Relaxed structures: Ti5In11

In Ti5In11, one In atom in 22 (site 1 of 7) was replaced by Sn or Hg. All runs used one cell of 32 atoms, in which the atoms and the lattice relaxed.

Sn substituting for In (site 1 of 7) in Ti5In11 (P4mm), 1 in 22, relaxed in r2SCAN:
{"group": "I4mm", "cell": {"a": 6.001, "c": 36.425}, "sites": [["In", "2a", 0, 0, 0.8667], ["In", "4b", 0, 0.5, 0.1244], ["In", "4b", 0, 0.5, 0.4976], ["In", "8c", 0.2492, 0.2492, 0.9332], ["In", "8c", 0.2495, 0.2495, 0.8023], ["In", "8c", 0.25, 0.25, 0.5608], ["In", "8c", 0.25, 0.25, 0.1877], ["Sn", "2a", 0, 0, 0.3667], ["Ti", "2a", 0, 0, 0.0004], ["Ti", "2a", 0, 0, 0.1222], ["Ti", "2a", 0, 0, 0.2425], ["Ti", "2a", 0, 0, 0.5001], ["Ti", "2a", 0, 0, 0.6222], ["Ti", "2a", 0, 0, 0.7425], ["Ti", "4b", 0, 0.5, 0.2472], ["Ti", "4b", 0, 0.5, 0.3667]]}

Sn substituting for In (site 1 of 7) in Ti5In11 (P4mm), 1 in 22, relaxed in PBEsol:
{"group": "I4mm", "cell": {"a": 5.955, "c": 36.097}, "sites": [["In", "2a", 0, 0, 0.8668], ["In", "4b", 0, 0.5, 0.1245], ["In", "4b", 0, 0.5, 0.4975], ["In", "8c", 0.2492, 0.2492, 0.9331], ["In", "8c", 0.2495, 0.2495, 0.8023], ["In", "8c", 0.2499, 0.2499, 0.5608], ["In", "8c", 0.25, 0.25, 0.1878], ["Sn", "2a", 0, 0, 0.3669], ["Ti", "2a", 0, 0, 0.0003], ["Ti", "2a", 0, 0, 0.1224], ["Ti", "2a", 0, 0, 0.2427], ["Ti", "2a", 0, 0, 0.5001], ["Ti", "2a", 0, 0, 0.6224], ["Ti", "2a", 0, 0, 0.7426], ["Ti", "4b", 0, 0.5, 0.2472], ["Ti", "4b", 0, 0.5, 0.3664]]}

Hg substituting for In (site 1 of 7) in Ti5In11 (P4mm), 1 in 22, relaxed in r2SCAN:
{"group": "I4mm", "cell": {"a": 6.015, "c": 36.142}, "sites": [["Hg", "2a", 0, 0, 0.366], ["In", "2a", 0, 0, 0.8668], ["In", "4b", 0, 0.5, 0.1243], ["In", "4b", 0, 0.5, 0.496], ["In", "8c", 0.2488, 0.2488, 0.4314], ["In", "8c", 0.2495, 0.2495, 0.3037], ["In", "8c", 0.25, 0.25, 0.5607], ["In", "8c", 0.25, 0.25, 0.1881], ["Ti", "2a", 0, 0, 0.0014], ["Ti", "2a", 0, 0, 0.1224], ["Ti", "2a", 0, 0, 0.2428], ["Ti", "2a", 0, 0, 0.5012], ["Ti", "2a", 0, 0, 0.6224], ["Ti", "2a", 0, 0, 0.7428], ["Ti", "4b", 0, 0.5, 0.2483], ["Ti", "4b", 0, 0.5, 0.3664]]}

Hg substituting for In (site 1 of 7) in Ti5In11 (P4mm), 1 in 22, relaxed in PBEsol:
{"group": "I4mm", "cell": {"a": 5.967, "c": 35.833}, "sites": [["Hg", "2a", 0, 0, 0.3661], ["In", "2a", 0, 0, 0.8667], ["In", "4b", 0, 0.5, 0.1244], ["In", "4b", 0, 0.5, 0.4958], ["In", "8c", 0.2488, 0.2488, 0.4313], ["In", "8c", 0.2494, 0.2494, 0.3037], ["In", "8c", 0.2499, 0.2499, 0.5607], ["In", "8c", 0.25, 0.25, 0.1882], ["Ti", "2a", 0, 0, 0.0014], ["Ti", "2a", 0, 0, 0.1226], ["Ti", "2a", 0, 0, 0.243], ["Ti", "2a", 0, 0, 0.5012], ["Ti", "2a", 0, 0, 0.6226], ["Ti", "2a", 0, 0, 0.743], ["Ti", "4b", 0, 0.5, 0.2482], ["Ti", "4b", 0, 0.5, 0.3662]]}
